Relaxed structures from a DFT study of CH3C(O)CHC(CH2)O adsorbed on Si-terminated PtSi(011) (axes b < a < c)

They can include metastable forms and reference structures, such as a clean host or a free molecule. Learned potentials proposed many of the starting structures, and made any amorphous part.

A slab (C5H6O2Pt48Si48), relaxed in rev-vdW-DF2 with the first 48 atoms held:
109
Lattice="13.2958 0 0 -5.9615 11.8844 0 0 0 25" pbc="T T F"
Si 6.135 1.099 6
Si 12.101 1.52 6
Si 1.321 4.07 6
Si 7.286 4.491 6
Si -3.494 7.041 6
Si 2.472 7.462 6
Si 4.988 10.012 6
Si -2.342 10.433 6
Pt 3.877 0.831 6.859
Pt 8.06 2.352 6.859
Pt -0.938 3.802 6.859
Pt 3.245 5.323 6.859
Pt 7.544 6.773 6.859
Pt -1.569 8.294 6.859
Pt 2.729 9.744 6.859
Pt 6.912 11.265 6.859
Pt 10.164 0.376 7.21
Pt 1.167 1.826 7.21
Pt 5.35 3.347 7.21
Pt 9.648 4.797 7.21
Pt 0.535 6.318 7.21
Pt 4.834 7.768 7.21
Pt -4.279 9.289 7.21
Pt 0.019 10.739 7.21
Si 7.906 0.108 8.069
Si 10.422 2.658 8.069
Si 3.091 3.079 8.069
Si 5.607 5.629 8.069
Si -1.723 6.051 8.069
Si 0.793 8.601 8.069
Si 6.758 9.022 8.069
Si -4.021 11.572 8.069
Si 4.608 0.151 9.099
Si 7.124 2.701 9.099
Si -0.206 3.122 9.099
Si 2.31 5.672 9.099
Si 8.275 6.093 9.099
Si -2.505 8.643 9.099
Si 3.461 9.065 9.099
Si 5.977 11.615 9.099
Pt 0.567 0.984 9.958
Pt 4.866 2.433 9.958
Pt 9.049 3.955 9.958
Pt 0.051 5.405 9.958
Pt 4.234 6.926 9.958
Pt 8.533 8.376 9.958
Pt -0.58 9.897 9.958
Pt 3.719 11.347 9.958
Pt 11.155 1.951 10.239
Pt 2.153 3.442 10.241
Pt 6.947 0.473 10.265
Pt 6.362 4.934 10.26
Pt -2.695 6.445 10.279
Pt 1.534 7.904 10.289
Pt 5.804 9.385 10.267
Pt -3.262 10.873 10.29
Si -1.971 4.285 10.992
Si 2.884 1.289 11.107
Si 8.917 1.643 11.136
Si 4.132 4.614 11.126
Si 6.511 7.24 11.123
Si -0.695 7.6 11.145
Si 1.688 10.216 11.13
Si 7.805 10.53 11.118
Si -0.455 1.173 12.232
Si 0.732 4.623 12.246
Si 5.528 1.658 12.312
Si 8.028 4.194 12.304
Si 3.198 7.164 12.301
Si 9.197 7.617 12.313
Si -1.614 10.154 12.305
Si 4.352 10.544 12.289
Pt 1.549 2.419 12.935
Pt 10.507 0.965 13.04
Pt -1.237 3.358 12.993
Pt 10.025 5.381 13.034
Pt 5.196 8.371 13.028
Pt 5.715 3.963 13.063
Pt 0.378 11.366 13.055
Pt 3.013 4.871 13.208
Pt 7.245 6.376 13.207
Pt 0.861 6.869 13.156
Pt -1.789 7.869 13.249
Pt 2.389 9.313 13.209
Pt -3.937 9.906 13.155
Pt 6.68 10.809 13.195
Pt 3.567 0.448 13.25
Pt 7.844 1.925 13.267
Si 1.258 0.256 14.107
Si 9.857 3.159 14.126
Si -1.077 5.622 14.088
Si 3.79 2.729 14.176
Si 4.956 6.131 14.173
Si 7.455 8.652 14.189
Si 0.124 9.119 14.182
Si 2.644 11.617 14.175
H 0.594 3.212 15.558
O 0.758 0.698 15.7
O -1.103 5.007 15.707
H 11.187 0.234 15.88
C -0.361 2.772 15.857
C -1.433 3.7 15.93
C 10.431 3.422 16.046
C -0.337 1.396 16.076
H 9.87 4.278 16.439
H 10.178 2.495 16.569
C 11.892 0.558 16.677
H 6.376 11.534 17.102
H 11.321 1.088 17.449

A slab (C5H6O2Pt48Si48), relaxed in rev-vdW-DF2 with the first 48 atoms held:
109
Lattice="13.2958 0 0 -5.9615 11.8844 0 0 0 25" pbc="T T F"
Si 6.135 1.099 6
Si 12.101 1.52 6
Si 1.321 4.07 6
Si 7.286 4.491 6
Si -3.494 7.041 6
Si 2.472 7.462 6
Si 4.988 10.012 6
Si -2.342 10.433 6
Pt 3.877 0.831 6.859
Pt 8.06 2.352 6.859
Pt -0.938 3.802 6.859
Pt 3.245 5.323 6.859
Pt 7.544 6.773 6.859
Pt -1.569 8.294 6.859
Pt 2.729 9.744 6.859
Pt 6.912 11.265 6.859
Pt 10.164 0.376 7.21
Pt 1.167 1.826 7.21
Pt 5.35 3.347 7.21
Pt 9.648 4.797 7.21
Pt 0.535 6.318 7.21
Pt 4.834 7.768 7.21
Pt -4.279 9.289 7.21
Pt 0.019 10.739 7.21
Si 7.906 0.108 8.069
Si 10.422 2.658 8.069
Si 3.091 3.079 8.069
Si 5.607 5.629 8.069
Si -1.723 6.051 8.069
Si 0.793 8.601 8.069
Si 6.758 9.022 8.069
Si -4.021 11.572 8.069
Si 4.608 0.151 9.099
Si 7.124 2.701 9.099
Si -0.206 3.122 9.099
Si 2.31 5.672 9.099
Si 8.275 6.093 9.099
Si -2.505 8.643 9.099
Si 3.461 9.065 9.099
Si 5.977 11.615 9.099
Pt 0.567 0.984 9.958
Pt 4.866 2.433 9.958
Pt 9.049 3.955 9.958
Pt 0.051 5.405 9.958
Pt 4.234 6.926 9.958
Pt 8.533 8.376 9.958
Pt -0.58 9.897 9.958
Pt 3.719 11.347 9.958
Pt 6.95 0.475 10.262
Pt 11.173 1.961 10.255
Pt 2.138 3.444 10.263
Pt 6.361 4.94 10.266
Pt -2.689 6.412 10.263
Pt 1.547 7.903 10.278
Pt 5.806 9.383 10.266
Pt -3.27 10.884 10.257
Si 2.845 1.3 11.121
Si 8.944 1.641 11.12
Si -1.973 4.265 11.082
Si 4.129 4.61 11.127
Si 6.513 7.24 11.126
Si -0.704 7.597 11.083
Si 1.716 10.219 11.102
Si 7.797 10.548 11.118
Si -0.414 1.208 12.282
Si 5.53 1.655 12.288
Si 8.049 4.189 12.292
Si 0.737 4.609 12.29
Si 3.222 7.167 12.289
Si 9.206 7.574 12.288
Si -1.587 10.158 12.284
Si 4.403 10.562 12.28
Pt 10.552 0.98 13.034
Pt 5.722 3.963 13.045
Pt 5.213 8.365 13.04
Pt -3.899 9.889 13.034
Pt 0.409 11.339 13.043
Pt 1.55 2.431 13.054
Pt -1.242 3.389 13.149
Pt 10.039 5.379 13.082
Pt 0.878 6.919 13.079
Pt 3.579 0.434 13.206
Pt 7.832 1.891 13.199
Pt 3.023 4.887 13.217
Pt 7.262 6.367 13.206
Pt -1.772 7.859 13.186
Pt 2.456 9.351 13.191
Pt 6.696 10.806 13.202
Si 9.774 3.127 14.141
Si -1.013 5.678 14.088
Si 0.197 9.127 14.086
Si 1.302 0.159 14.173
Si 3.822 2.726 14.173
Si 4.974 6.126 14.169
Si 7.487 8.656 14.17
Si 2.693 11.635 14.159
O -0.83 5.358 15.715
O -0.079 9.284 15.727
H -2.666 8.993 15.914
H 1.617 4.391 16.201
C -2.084 8.165 16.321
C -0.739 8.203 16.32
C 0.132 5.881 16.553
C 0.175 7.195 16.848
H -2.611 7.334 16.789
C 1.087 4.853 17.051
H 1.013 7.559 17.448
H 0.539 4.047 17.564
H 1.821 5.288 17.739

A slab (C5H6O2Pt48Si48), relaxed in rev-vdW-DF2 with the first 48 atoms held:
109
Lattice="13.2958 0 0 -5.9615 11.8844 0 0 0 25" pbc="T T F"
Si 6.135 1.099 6
Si 12.101 1.52 6
Si 1.321 4.07 6
Si 7.286 4.491 6
Si -3.494 7.041 6
Si 2.472 7.462 6
Si 4.988 10.012 6
Si -2.342 10.433 6
Pt 3.877 0.831 6.859
Pt 8.06 2.352 6.859
Pt -0.938 3.802 6.859
Pt 3.245 5.323 6.859
Pt 7.544 6.773 6.859
Pt -1.569 8.294 6.859
Pt 2.729 9.744 6.859
Pt 6.912 11.265 6.859
Pt 10.164 0.376 7.21
Pt 1.167 1.826 7.21
Pt 5.35 3.347 7.21
Pt 9.648 4.797 7.21
Pt 0.535 6.318 7.21
Pt 4.834 7.768 7.21
Pt -4.279 9.289 7.21
Pt 0.019 10.739 7.21
Si 7.906 0.108 8.069
Si 10.422 2.658 8.069
Si 3.091 3.079 8.069
Si 5.607 5.629 8.069
Si -1.723 6.051 8.069
Si 0.793 8.601 8.069
Si 6.758 9.022 8.069
Si -4.021 11.572 8.069
Si 4.608 0.151 9.099
Si 7.124 2.701 9.099
Si -0.206 3.122 9.099
Si 2.31 5.672 9.099
Si 8.275 6.093 9.099
Si -2.505 8.643 9.099
Si 3.461 9.065 9.099
Si 5.977 11.615 9.099
Pt 0.567 0.984 9.958
Pt 4.866 2.433 9.958
Pt 9.049 3.955 9.958
Pt 0.051 5.405 9.958
Pt 4.234 6.926 9.958
Pt 8.533 8.376 9.958
Pt -0.58 9.897 9.958
Pt 3.719 11.347 9.958
Pt 6.368 4.953 10.226
Pt 6.949 0.46 10.26
Pt 11.193 1.965 10.289
Pt 2.125 3.435 10.271
Pt -2.672 6.409 10.261
Pt 1.544 7.909 10.261
Pt 5.787 9.39 10.29
Pt -3.276 10.884 10.271
Si 4.094 4.645 11.043
Si 2.829 1.293 11.137
Si 8.961 1.617 11.084
Si -1.944 4.266 11.125
Si 6.504 7.262 11.106
Si -0.685 7.583 11.118
Si 1.701 10.206 11.131
Si 7.786 10.556 11.134
Si 8.049 4.182 12.242
Si -0.458 1.23 12.313
Si 5.514 1.59 12.27
Si 0.699 4.601 12.294
Si 3.229 7.179 12.301
Si 9.2 7.603 12.272
Si -1.589 10.136 12.293
Si 4.385 10.546 12.332
Pt 5.7 3.924 12.839
Pt 10.014 5.389 13.021
Pt 0.904 6.914 13.041
Pt -3.9 9.912 13.046
Pt 10.517 0.983 13.142
Pt 7.832 1.863 13.137
Pt 1.523 2.414 13.105
Pt 0.383 11.321 13.056
Pt 3.025 4.885 13.168
Pt 7.253 6.359 13.151
Pt -1.805 7.828 13.195
Pt 5.188 8.316 13.186
Pt 2.422 9.333 13.22
Pt 6.67 10.806 13.219
Pt 3.573 0.45 13.253
Pt -1.249 3.42 13.258
Si 3.837 2.785 14.1
Si 9.729 3.162 14.101
Si 5.037 5.944 14.141
Si 1.275 0.164 14.18
Si -1.005 5.699 14.177
Si 7.502 8.657 14.161
Si 0.134 9.06 14.182
Si 2.66 11.611 14.185
O 9.185 3.496 15.701
H 6.899 2.435 15.799
O 5.245 5.34 15.806
C 6.837 3.52 15.935
H 8.864 6.138 15.856
C 4.382 3.097 15.992
C 5.517 4.034 15.965
C 8.057 4.173 16.024
H 4.642 2.132 16.445
H 3.491 3.53 16.466
C 8.299 5.527 16.58
H 7.37 6.038 16.853
H 8.944 5.42 17.47

A slab (C5H6O2Pt48Si48), relaxed in rev-vdW-DF2 with the first 48 atoms held:
109
Lattice="13.2958 0 0 -5.9615 11.8844 0 0 0 25" pbc="T T F"
Si 6.135 1.099 6
Si 12.101 1.52 6
Si 1.321 4.07 6
Si 7.286 4.491 6
Si -3.494 7.041 6
Si 2.472 7.462 6
Si 4.988 10.012 6
Si -2.342 10.433 6
Pt 3.877 0.831 6.859
Pt 8.06 2.352 6.859
Pt -0.938 3.802 6.859
Pt 3.245 5.323 6.859
Pt 7.544 6.773 6.859
Pt -1.569 8.294 6.859
Pt 2.729 9.744 6.859
Pt 6.912 11.265 6.859
Pt 10.164 0.376 7.21
Pt 1.167 1.826 7.21
Pt 5.35 3.347 7.21
Pt 9.648 4.797 7.21
Pt 0.535 6.318 7.21
Pt 4.834 7.768 7.21
Pt -4.279 9.289 7.21
Pt 0.019 10.739 7.21
Si 7.906 0.108 8.069
Si 10.422 2.658 8.069
Si 3.091 3.079 8.069
Si 5.607 5.629 8.069
Si -1.723 6.051 8.069
Si 0.793 8.601 8.069
Si 6.758 9.022 8.069
Si -4.021 11.572 8.069
Si 4.608 0.151 9.099
Si 7.124 2.701 9.099
Si -0.206 3.122 9.099
Si 2.31 5.672 9.099
Si 8.275 6.093 9.099
Si -2.505 8.643 9.099
Si 3.461 9.065 9.099
Si 5.977 11.615 9.099
Pt 0.567 0.984 9.958
Pt 4.866 2.433 9.958
Pt 9.049 3.955 9.958
Pt 0.051 5.405 9.958
Pt 4.234 6.926 9.958
Pt 8.533 8.376 9.958
Pt -0.58 9.897 9.958
Pt 3.719 11.347 9.958
Pt 6.952 0.47 10.267
Pt 11.172 1.969 10.263
Pt 2.136 3.444 10.257
Pt 6.359 4.935 10.261
Pt -2.678 6.414 10.262
Pt 1.546 7.911 10.267
Pt 5.798 9.389 10.273
Pt -3.262 10.876 10.269
Si 2.859 1.304 11.109
Si 8.944 1.635 11.12
Si -1.973 4.272 11.12
Si 4.126 4.612 11.12
Si 6.507 7.238 11.088
Si -0.687 7.581 11.126
Si 1.697 10.212 11.124
Si 7.789 10.568 11.079
Si -0.445 1.233 12.288
Si 5.538 1.643 12.284
Si 8.058 4.18 12.282
Si 0.71 4.62 12.29
Si 3.227 7.157 12.29
Si 9.209 7.577 12.292
Si -1.598 10.139 12.29
Si 4.382 10.546 12.289
Pt 10.539 0.969 13.049
Pt 1.544 2.42 13.034
Pt 5.731 3.948 13.036
Pt 0.902 6.929 13.045
Pt 0.387 11.334 13.043
Pt 10.023 5.399 13.053
Pt 5.207 8.351 13.081
Pt -3.942 9.89 13.052
Pt 3.582 0.438 13.207
Pt 7.836 1.888 13.2
Pt -1.244 3.401 13.204
Pt 3.012 4.859 13.198
Pt 7.228 6.364 13.168
Pt -1.798 7.851 13.211
Pt 2.436 9.338 13.205
Pt 6.7 10.82 13.176
Si 1.321 0.175 14.109
Si 4.949 6.095 14.149
Si 7.453 8.643 14.091
Si 3.825 2.718 14.151
Si 9.77 3.131 14.17
Si -1.003 5.694 14.17
Si 0.148 9.09 14.166
Si 2.666 11.624 14.176
O 1.094 0.461 15.734
O 7.713 8.449 15.723
H 11.944 1.504 16.027
H -3.062 8.718 16.346
C 8.278 9.52 16.432
C -5.907 11.851 16.5
C -3.707 9.523 16.697
C 7.304 10.544 16.817
C 12.384 1.021 16.916
H -3.269 10.336 17.275
H 6.418 10.209 17.362
H 11.58 0.605 17.535
H -0.388 1.808 17.481

A slab (C5H6O2Pt48Si48), relaxed in rev-vdW-DF2 with the first 48 atoms held:
109
Lattice="13.2958 0 0 -5.9615 11.8844 0 0 0 25" pbc="T T F"
Si 6.135 1.099 6
Si 12.101 1.52 6
Si 1.321 4.07 6
Si 7.286 4.491 6
Si -3.494 7.041 6
Si 2.472 7.462 6
Si 4.988 10.012 6
Si -2.342 10.433 6
Pt 3.877 0.831 6.859
Pt 8.06 2.352 6.859
Pt -0.938 3.802 6.859
Pt 3.245 5.323 6.859
Pt 7.544 6.773 6.859
Pt -1.569 8.294 6.859
Pt 2.729 9.744 6.859
Pt 6.912 11.265 6.859
Pt 10.164 0.376 7.21
Pt 1.167 1.826 7.21
Pt 5.35 3.347 7.21
Pt 9.648 4.797 7.21
Pt 0.535 6.318 7.21
Pt 4.834 7.768 7.21
Pt -4.279 9.289 7.21
Pt 0.019 10.739 7.21
Si 7.906 0.108 8.069
Si 10.422 2.658 8.069
Si 3.091 3.079 8.069
Si 5.607 5.629 8.069
Si -1.723 6.051 8.069
Si 0.793 8.601 8.069
Si 6.758 9.022 8.069
Si -4.021 11.572 8.069
Si 4.608 0.151 9.099
Si 7.124 2.701 9.099
Si -0.206 3.122 9.099
Si 2.31 5.672 9.099
Si 8.275 6.093 9.099
Si -2.505 8.643 9.099
Si 3.461 9.065 9.099
Si 5.977 11.615 9.099
Pt 0.567 0.984 9.958
Pt 4.866 2.433 9.958
Pt 9.049 3.955 9.958
Pt 0.051 5.405 9.958
Pt 4.234 6.926 9.958
Pt 8.533 8.376 9.958
Pt -0.58 9.897 9.958
Pt 3.719 11.347 9.958
Pt 6.968 0.468 10.248
Pt -3.292 10.869 10.241
Pt 11.176 1.962 10.261
Pt 2.115 3.471 10.277
Pt 6.351 4.935 10.287
Pt -2.677 6.412 10.265
Pt 1.557 7.903 10.288
Pt 5.8 9.389 10.268
Si 2.839 1.317 10.999
Si 8.948 1.64 11.129
Si -1.97 4.267 11.123
Si 4.118 4.628 11.13
Si 6.503 7.248 11.13
Si -0.672 7.558 11.104
Si 1.736 10.203 11.116
Si 7.765 10.56 11.146
Si -1.588 10.084 12.231
Si -0.453 1.218 12.305
Si 5.553 1.654 12.255
Si 8.022 4.186 12.298
Si 0.713 4.636 12.31
Si 3.204 7.195 12.3
Si 9.166 7.564 12.283
Si 4.394 10.571 12.319
Pt 3.596 0.388 12.993
Pt 10.013 5.39 13.027
Pt -3.924 9.873 13.014
Pt 0.405 11.33 12.967
Pt 10.536 0.987 13.069
Pt 1.542 2.396 13.06
Pt 5.684 3.914 13.121
Pt 0.879 6.934 13.146
Pt 5.2 8.4 13.055
Pt 7.831 1.894 13.212
Pt -1.233 3.4 13.205
Pt 3.014 4.91 13.222
Pt 7.208 6.34 13.207
Pt -1.804 7.821 13.171
Pt 2.423 9.362 13.255
Pt 6.727 10.846 13.309
Si 1.427 0.161 14.148
Si 3.744 2.69 14.078
Si 0.106 9.144 14.103
Si 9.774 3.155 14.18
Si -1.021 5.678 14.188
Si 4.94 6.142 14.18
Si 7.461 8.633 14.171
Si 2.651 11.639 14.186
H 5.4 0.146 15.742
H -3.073 8.739 15.718
O -0.47 9.507 15.695
O 2.054 0.296 15.817
C 3.346 0.648 15.944
C -1.554 11.593 15.89
C 3.668 2.087 15.968
C -1.577 10.209 16.014
H 4.635 2.298 16.444
H 2.864 2.686 16.415
C -2.695 9.39 16.532
H -3.521 9.998 16.915
H -2.311 8.716 17.314
